Relaxed surfaces of As2GeO5 (P21)

Miller indices refer to the conventional cell with roughly a = 5.7 Å, b = 4.8 Å, c = 10.0 Å, beta = 101.7°. A slab's termination, or an adsorbate's site, needn't be the most stable one. Unless it was free, the lattice is the bulk crystal's, which may come from another functional.

A (001) slab (8 As, 4 Ge and 20 O atoms), relaxed in r2SCAN:
32
Lattice="4.8318 0 0 0 5.695 0 0 0 30.5741" pbc="T T F"
O 0.732 0.573 6.971
O 3.147 5.171 6.957
As 2.411 1.079 7.295
As 4.828 4.651 7.251
O 0.085 4.784 9.014
O 2.487 0.88 9.056
Ge 2.024 1.865 10.41
O 0.314 2.224 10.414
O 2.73 3.474 10.386
Ge 4.439 3.834 10.386
O 0.071 4.821 11.739
O 2.502 0.91 11.779
As 2.419 1.046 13.543
As 0.004 4.609 13.5
O 0.741 0.518 13.844
O 3.156 5.122 13.829
O 3.157 3.155 16.73
O 0.74 4.246 16.745
As 0.003 2.627 17.031
As 2.42 4.759 17.074
O 0.086 2.763 18.795
O 2.487 4.547 18.835
O 0.314 0.199 20.188
O 2.73 1.449 20.16
Ge 4.439 1.808 20.164
Ge 2.024 5.535 20.188
O 0.072 2.793 21.518
O 2.5 4.584 21.56
As 4.827 2.594 23.279
As 2.412 4.717 23.323
O 3.148 3.1 23.603
O 0.731 4.198 23.617

A (102) slab (16 As, 8 Ge and 40 O atoms), relaxed in r2SCAN with the first 28 atoms held:
64
Lattice="4.8318 0 0 0 16.5977 0 0 0 28.4582" pbc="T T F"
O 0.068 15.101 11.443
O 0.738 7.088 11.792
Ge 2.023 1.497 11.98
O 0.313 1.789 12.196
As 2.418 7.308 12.362
O 2.499 16.517 12.526
O 0.083 4.683 12.577
As 0.002 13.891 12.741
O 2.729 2.813 12.907
Ge 4.438 3.105 13.123
O 3.153 14.112 13.311
O 2.484 6.099 13.66
O 0.738 14.984 13.965
As 2.416 15.589 14.032
As 0 10.212 14.426
O 3.154 10.818 14.494
O 0.068 3.105 14.798
O 0.738 11.69 15.147
Ge 2.023 6.099 15.335
O 0.313 6.391 15.551
As 2.418 11.91 15.717
O 2.499 4.521 15.881
O 0.083 9.285 15.932
As 0.002 1.896 16.096
O 2.729 7.415 16.262
Ge 4.438 7.707 16.478
O 3.153 2.116 16.666
O 2.484 10.701 17.015
As 4.772 1.034 7.738
O 3.102 1.663 7.773
O 2.615 12.335 7.875
As 3.303 10.707 8.125
O 0.684 2.508 8.457
O 0.351 13.92 8.719
As 2.363 2.73 9.011
O 1.9 9.97 8.959
Ge 1.908 13.279 9.174
O 4.792 0.135 9.265
O 4.294 11.068 9.577
O 2.73 14.741 9.623
Ge 4.425 15.119 9.769
O 2.451 1.51 10.298
As 0.985 10.573 10.386
O 1.692 12.199 10.555
As 0 5.612 11.073
O 3.155 6.22 11.139
O 0.739 2.983 17.319
As 2.416 3.592 17.385
O 4.108 13.603 17.903
As 3.401 15.228 18.072
O 0.035 7.693 18.16
Ge 2.009 10.683 18.689
O 0.314 11.06 18.835
O 1.878 14.734 18.881
O 2.376 9.068 19.194
Ge 4.324 12.523 19.285
As 4.779 6.474 19.447
O 4.316 15.832 19.499
O 2.767 11.882 19.739
O 3.1 6.696 20.002
As 0.888 15.094 20.333
O 0.199 13.466 20.583
O 0.686 7.541 20.685
As 2.356 8.17 20.72

A (10-1) slab (8 As, 4 Ge and 20 O atoms), relaxed in r2SCAN with the first 14 atoms held:
32
Lattice="4.8318 0 0 0 10.445 0 0 0 24.3073" pbc="T T F"
As 0.002 5.92 10.045
O 3.153 5.43 10.409
Ge 4.438 9.108 10.416
O 0.068 7.494 10.863
O 0.738 5.033 11.425
O 0.083 10.056 11.79
As 2.416 5.13 12.026
As 0 1.31 12.281
O 2.499 6.829 12.517
O 3.154 1.407 12.883
O 2.484 9.391 13.444
O 0.738 1.01 13.898
Ge 2.023 7.777 13.892
As 2.418 0.52 14.263
As 3.349 1.348 6.584
O 1.933 2.412 6.837
O 2.658 10.314 7.307
O 4.326 1.905 7.983
As 1.032 2.748 8.359
O 0.356 9.539 8.876
Ge 1.931 10.284 8.902
O 1.732 1.513 9.433
O 2.739 9.305 10.09
O 0.323 7.579 14.218
O 4.147 4.926 14.874
Ge 4.347 6.601 15.406
O 2.772 7.346 15.432
As 3.448 3.691 15.949
O 1.91 4.534 16.325
O 0.242 6.571 17.001
O 4.349 4.028 17.471
As 0.933 5.092 17.724

A (100) slab (8 As, 4 Ge and 20 O atoms), relaxed in r2SCAN with the first 16 atoms held:
32
Lattice="4.8318 0 0 0 9.9847 0 0 0 28.3759" pbc="T T F"
O 2.729 0.717 12.007
Ge 4.438 0.788 12.363
As 0 4.022 12.527
O 0.083 2.323 13.019
O 3.154 4.425 12.984
O 0.068 9.647 13.603
As 0.002 7.879 13.752
O 0.738 4.632 14.054
O 3.153 7.659 14.322
As 2.418 4.412 14.624
O 2.484 2.644 14.772
O 0.738 7.866 15.392
O 2.499 9.968 15.357
As 2.416 8.269 15.849
Ge 2.023 1.518 16.013
O 0.313 1.59 16.369
O 1.935 2.227 7.409
As 3.354 1.182 7.722
O 4.327 2.375 8.649
As 1.042 3.276 8.569
O 2.667 0.251 9.08
O 1.747 2.722 10.106
Ge 1.934 1.004 10.485
O 0.348 0.362 10.816
O 2.764 1.944 17.56
Ge 4.35 1.302 17.891
O 4.163 9.569 18.27
O 0.251 2.055 19.296
O 1.911 9.916 19.727
As 3.458 9.015 19.806
As 0.938 1.124 20.654
O 4.351 0.079 20.967
